Relaxed surfaces of NiO (Fm-3m)

Miller indices refer to the conventional cell with roughly a = 4.2 Å. A slab's termination, or an adsorbate's site, needn't be the most stable one. Unless it was free, the lattice is the bulk crystal's, which may come from another functional.

A (100) slab with O added as an adsorbate (16 Ni and 17 O atoms), relaxed in r2SCAN+U with the first 8 atoms held:
33
Lattice="-5.9201 0 0 -2.9601 -5.9103 0 0 0 20.254" pbc="T T F"
Ni -7.409 -4.44 5.775
Ni -4.449 -4.443 5.774
O -5.927 -2.961 5.752
O -2.966 -2.963 5.752
Ni -4.448 -1.487 5.777
Ni -1.487 -1.486 5.773
O -2.968 -0.006 5.752
O -0.007 -0.008 5.754
Ni -5.926 -5.908 7.816
Ni -2.97 -5.909 7.834
O -7.417 -4.429 7.832
O -4.442 -4.429 7.828
Ni -5.925 -2.951 7.815
Ni -2.971 -2.951 7.833
O -4.446 -1.472 7.833
O -1.487 -1.475 7.83
Ni -7.401 -4.423 9.909
Ni -4.445 -4.426 9.922
O -5.921 -2.933 9.889
Ni -1.492 -1.488 9.922
Ni -4.452 -1.449 9.928
O -2.963 -0.008 9.892
O -2.964 -5.889 9.97
O -2.963 -2.961 9.969
O -6.986 -4.418 11.907
O -4.519 -4.417 11.955
Ni -5.866 -2.854 11.957
O -1.524 -1.535 11.999
O -4.483 -1.39 12.006
Ni -2.901 -0.066 11.961
Ni -3.138 -2.896 12.095
Ni -0.177 -0.026 12.096
O -8.081 -4.416 12.85

A (100) slab with O added as an adsorbate (16 Ni and 17 O atoms, net moment 2 μB), relaxed in r2SCAN+U with the first 8 atoms held:
33
Lattice="-5.9201 0 0 -2.9601 -5.9103 0 0 0 20.254" pbc="T T F"
Ni -7.409 -4.44 5.775
Ni -4.449 -4.443 5.774
O -5.927 -2.961 5.752
O -2.966 -2.963 5.752
Ni -4.448 -1.487 5.777
Ni -1.487 -1.486 5.773
O -2.968 -0.006 5.752
O -0.007 -0.008 5.754
Ni -5.928 -5.905 7.824
O -7.415 -4.423 7.831
O -4.441 -4.424 7.83
Ni -5.928 -2.952 7.824
Ni -2.967 -2.951 7.827
O -4.44 -1.479 7.832
O -1.495 -1.478 7.829
Ni -0.007 0 7.825
O -5.93 -5.902 9.915
O -2.966 -5.905 9.913
Ni -7.405 -4.428 9.924
Ni -4.452 -4.429 9.922
O -5.928 -2.949 9.907
Ni -4.45 -1.47 9.928
Ni -1.484 -1.468 9.924
O -2.967 -2.95 10.019
Ni -2.971 -5.874 11.987
O -7.415 -4.41 11.959
O -4.453 -4.416 11.95
Ni -2.968 -2.953 12.038
Ni -5.928 -2.935 11.976
O -4.442 -1.468 11.967
O -1.482 -1.46 11.955
Ni -2.965 -0.012 11.991
O -2.957 -3.023 13.802

A (100) slab with O added as an adsorbate (16 Ni and 17 O atoms, net moment 2 μB), relaxed in r2SCAN+U with the first 8 atoms held:
33
Lattice="-5.9201 0 0 -2.9601 -5.9103 0 0 0 20.254" pbc="T T F"
Ni -7.409 -4.44 5.775
Ni -4.449 -4.443 5.774
O -5.927 -2.961 5.752
O -2.966 -2.963 5.752
Ni -4.448 -1.487 5.777
Ni -1.487 -1.486 5.773
O -2.968 -0.006 5.752
O -0.007 -0.008 5.754
Ni -5.927 -5.906 7.821
Ni -2.968 -5.909 7.822
O -7.413 -4.425 7.831
O -4.442 -4.425 7.831
Ni -5.928 -2.954 7.821
Ni -2.967 -2.954 7.836
O -4.443 -1.479 7.832
O -1.492 -1.479 7.831
O -5.928 -5.901 9.907
O -2.968 -5.908 9.909
Ni -7.413 -4.42 9.925
Ni -4.442 -4.42 9.926
O -5.928 -2.951 9.91
Ni -4.444 -1.475 9.919
Ni -1.491 -1.475 9.919
O -2.967 -2.942 10.002
Ni -5.928 -5.903 11.961
Ni -2.968 -5.893 11.963
O -7.393 -4.44 11.967
O -4.462 -4.44 11.968
Ni -5.928 -2.941 11.964
O -4.467 -1.447 11.958
O -1.468 -1.446 11.958
Ni -2.969 -2.957 12.176
O -2.957 -2.851 13.898

A (100) slab with O added as an adsorbate (16 Ni and 17 O atoms), relaxed in r2SCAN+U with the first 8 atoms held:
33
Lattice="-5.9201 0 0 -2.9601 -5.9103 0 0 0 20.254" pbc="T T F"
Ni -7.409 -4.44 5.775
Ni -4.449 -4.443 5.774
O -5.927 -2.961 5.752
O -2.966 -2.963 5.752
Ni -4.448 -1.487 5.777
Ni -1.487 -1.486 5.773
O -2.968 -0.006 5.752
O -0.007 -0.008 5.754
Ni -5.927 -5.905 7.824
Ni -2.969 -5.909 7.825
O -7.415 -4.424 7.83
O -4.441 -4.423 7.831
Ni -5.928 -2.953 7.825
Ni -2.968 -2.952 7.825
O -4.44 -1.479 7.83
O -1.495 -1.48 7.83
O -5.924 -5.902 9.911
O -2.972 -5.904 9.91
Ni -7.403 -4.429 9.923
Ni -4.451 -4.427 9.929
O -5.927 -2.949 9.913
Ni -4.452 -1.468 9.922
Ni -1.485 -1.469 9.926
O -2.967 -2.948 10.028
O -7.404 -4.421 11.943
O -4.454 -1.459 11.943
Ni -2.962 -5.876 11.982
O -4.437 -4.414 11.97
Ni -5.928 -2.938 11.989
Ni -2.967 -2.942 12.044
O -1.499 -1.466 11.964
Ni -2.974 -0.004 11.985
O -2.943 -2.919 13.765

A (100) slab with O added as an adsorbate (16 Ni and 17 O atoms, net moment 2 μB), relaxed in r2SCAN+U with the first 8 atoms held:
33
Lattice="-5.9201 0 0 -2.9601 -5.9103 0 0 0 20.254" pbc="T T F"
Ni -7.409 -4.44 5.775
Ni -4.449 -4.443 5.774
O -5.927 -2.961 5.752
O -2.966 -2.963 5.752
Ni -4.448 -1.487 5.777
Ni -1.487 -1.486 5.773
O -2.968 -0.006 5.752
O -0.007 -0.008 5.754
Ni -5.927 -5.905 7.823
Ni -2.968 -5.909 7.822
O -7.411 -4.426 7.831
O -4.444 -4.426 7.831
Ni -5.928 -2.954 7.821
Ni -2.967 -2.953 7.834
O -4.444 -1.477 7.833
O -1.491 -1.477 7.831
O -5.927 -5.9 9.912
O -2.967 -5.907 9.91
Ni -7.413 -4.419 9.926
Ni -4.442 -4.419 9.926
O -5.927 -2.951 9.912
Ni -4.443 -1.474 9.92
Ni -1.492 -1.474 9.92
O -2.967 -2.94 9.98
Ni -5.927 -5.903 11.966
Ni -2.967 -5.896 11.963
O -7.4 -4.434 11.971
O -4.455 -4.433 11.971
Ni -5.927 -2.939 11.965
O -4.472 -1.444 11.956
O -1.463 -1.444 11.955
Ni -2.967 -2.974 12.168
O -2.968 -2.677 13.878

A (100) slab with O2H added as an adsorbate (1 H, 16 Ni and 18 O atoms, net moment 1 μB), relaxed in r2SCAN+U with the first 8 atoms held:
35
Lattice="-5.9201 0 0 -2.9601 -5.9103 0 0 0 20.254" pbc="T T F"
Ni -7.409 -4.44 5.775
Ni -4.449 -4.443 5.774
O -5.927 -2.961 5.752
O -2.966 -2.963 5.752
Ni -4.448 -1.487 5.777
Ni -1.487 -1.486 5.773
O -2.968 -0.006 5.752
O -0.007 -0.008 5.754
Ni -5.926 -5.909 7.822
Ni -2.966 -5.907 7.824
O -7.404 -4.428 7.832
O -4.447 -4.428 7.831
Ni -5.926 -2.955 7.833
Ni -2.966 -2.955 7.822
O -4.448 -1.477 7.833
O -1.484 -1.477 7.831
O -5.925 -5.907 9.908
O -2.965 -5.906 9.912
Ni -7.399 -4.423 9.931
Ni -4.451 -4.423 9.93
O -2.965 -2.951 9.914
Ni -4.45 -1.477 9.924
Ni -1.479 -1.476 9.923
O -5.925 -2.951 9.96
Ni -5.925 -5.894 11.96
Ni -2.964 -5.901 11.968
O -7.421 -4.44 11.987
O -4.428 -4.441 11.986
Ni -2.965 -2.944 11.961
O -4.431 -1.453 11.973
O -1.498 -1.452 11.972
Ni -5.926 -2.93 12.124
O -5.915 -3.006 14.063
O -5.889 -1.759 14.626
H -5.878 -1.958 15.576

A (100) slab with O2H added as an adsorbate (1 H, 16 Ni and 18 O atoms, net moment 1 μB), relaxed in r2SCAN+U with the first 8 atoms held:
35
Lattice="-5.9201 0 0 -2.9601 -5.9103 0 0 0 20.254" pbc="T T F"
Ni -7.409 -4.44 5.775
Ni -4.449 -4.443 5.774
O -5.927 -2.961 5.752
O -2.966 -2.963 5.752
Ni -4.448 -1.487 5.777
Ni -1.487 -1.486 5.773
O -2.968 -0.006 5.752
O -0.007 -0.008 5.754
Ni -5.927 -5.909 7.822
O -7.408 -4.43 7.831
O -4.447 -4.428 7.831
Ni -5.928 -2.953 7.822
Ni -2.967 -2.953 7.83
O -4.447 -1.476 7.831
O -1.488 -1.476 7.836
Ni -0.008 0 7.824
Ni -7.409 -4.424 9.921
Ni -4.444 -4.425 9.922
O -5.934 -2.943 9.919
O -2.961 -2.944 9.944
Ni -4.444 -1.474 9.926
Ni -1.49 -1.476 9.934
O -2.957 -0.004 9.913
O -0.016 -0.002 9.916
Ni -5.945 -5.879 11.966
Ni -2.941 -5.868 11.974
O -7.381 -4.423 11.966
O -4.465 -4.442 11.975
Ni -5.895 -2.958 11.969
O -4.462 -1.446 11.977
Ni -2.994 -2.969 12.064
O -1.453 -1.436 12.095
H -1.62 -1.657 13.502
O -2.864 -2.903 14.114
O -1.936 -2.023 14.457

A (100) slab with O2H added as an adsorbate (1 H, 16 Ni and 18 O atoms, net moment 1 μB), relaxed in r2SCAN+U with the first 8 atoms held:
35
Lattice="-5.9201 0 0 -2.9601 -5.9103 0 0 0 20.254" pbc="T T F"
Ni -7.409 -4.44 5.775
Ni -4.449 -4.443 5.774
O -5.927 -2.961 5.752
O -2.966 -2.963 5.752
Ni -4.448 -1.487 5.777
Ni -1.487 -1.486 5.773
O -2.968 -0.006 5.752
O -0.007 -0.008 5.754
Ni -5.926 -5.906 7.822
Ni -2.966 -5.908 7.822
O -7.408 -4.426 7.831
O -4.445 -4.427 7.831
Ni -5.926 -2.953 7.822
Ni -2.967 -2.953 7.833
O -4.444 -1.476 7.836
O -1.488 -1.476 7.831
O -5.925 -5.904 9.908
O -2.963 -5.904 9.908
Ni -7.409 -4.42 9.926
Ni -4.441 -4.418 9.93
O -5.924 -2.948 9.916
Ni -4.442 -1.474 9.927
Ni -1.49 -1.474 9.919
O -2.971 -2.944 9.96
Ni -5.926 -5.897 11.959
Ni -2.967 -5.888 11.96
O -7.388 -4.433 11.978
O -4.459 -4.435 11.987
Ni -5.924 -2.936 11.97
O -4.467 -1.44 11.981
O -1.472 -1.446 11.961
Ni -2.946 -2.946 12.111
O -3.018 -2.863 14.054
O -1.766 -2.742 14.599
H -1.957 -2.638 15.545

A (100) slab with O2H added as an adsorbate (1 H, 16 Ni and 18 O atoms, net moment 1 μB), relaxed in r2SCAN+U with the first 8 atoms held:
35
Lattice="-5.9201 0 0 -2.9601 -5.9103 0 0 0 20.254" pbc="T T F"
Ni -7.409 -4.44 5.775
Ni -4.449 -4.443 5.774
O -5.927 -2.961 5.752
O -2.966 -2.963 5.752
Ni -4.448 -1.487 5.777
Ni -1.487 -1.486 5.773
O -2.968 -0.006 5.752
O -0.007 -0.008 5.754
Ni -5.926 -5.909 7.823
Ni -2.968 -5.908 7.823
O -7.406 -4.429 7.832
O -4.447 -4.427 7.831
Ni -5.927 -2.952 7.829
Ni -2.967 -2.952 7.822
O -4.447 -1.474 7.832
O -1.487 -1.475 7.836
Ni -7.405 -4.421 9.922
Ni -4.451 -4.423 9.923
O -5.933 -2.942 9.944
O -2.959 -2.94 9.919
Ni -4.45 -1.471 9.926
Ni -1.484 -1.474 9.934
O -2.957 0 9.917
O -0.019 -0.003 9.915
Ni -5.956 -5.863 11.973
Ni -2.95 -5.872 11.965
O -7.434 -4.418 11.966
O -4.431 -4.438 11.976
Ni -3.002 -2.951 11.969
O -4.436 -1.439 11.976
Ni -5.904 -2.965 12.065
O -1.528 -1.434 12.099
H -1.341 -1.63 13.506
O -6.017 -2.879 14.113
O -1.003 -1.98 14.461

A (100) slab (16 Ni and 16 O atoms), relaxed in r2SCAN+U with the first 8 atoms held:
32
Lattice="-5.9201 0 0 -2.9601 -5.9103 0 0 0 20.254" pbc="T T F"
Ni -7.409 -4.44 5.775
Ni -4.449 -4.443 5.774
O -5.927 -2.961 5.752
O -2.966 -2.963 5.752
Ni -4.448 -1.487 5.777
Ni -1.487 -1.486 5.773
O -2.968 -0.006 5.752
O -0.007 -0.008 5.754
Ni -5.928 -5.909 7.823
Ni -2.968 -5.909 7.824
O -7.408 -4.43 7.832
O -4.448 -4.43 7.832
Ni -5.928 -2.954 7.824
Ni -2.968 -2.954 7.823
O -4.448 -1.475 7.833
O -1.488 -1.475 7.832
O -5.928 -5.904 9.92
O -2.968 -5.904 9.921
Ni -7.408 -4.425 9.929
Ni -4.448 -4.425 9.929
O -5.928 -2.949 9.921
O -2.968 -2.949 9.92
Ni -4.448 -1.47 9.929
Ni -1.488 -1.47 9.929
Ni -5.927 -5.882 11.977
Ni -2.967 -5.884 11.978
O -7.407 -4.409 12
O -4.447 -4.41 12
Ni -5.926 -2.928 11.979
Ni -2.967 -2.928 11.978
O -4.447 -1.454 11.999
O -1.487 -1.454 12.001
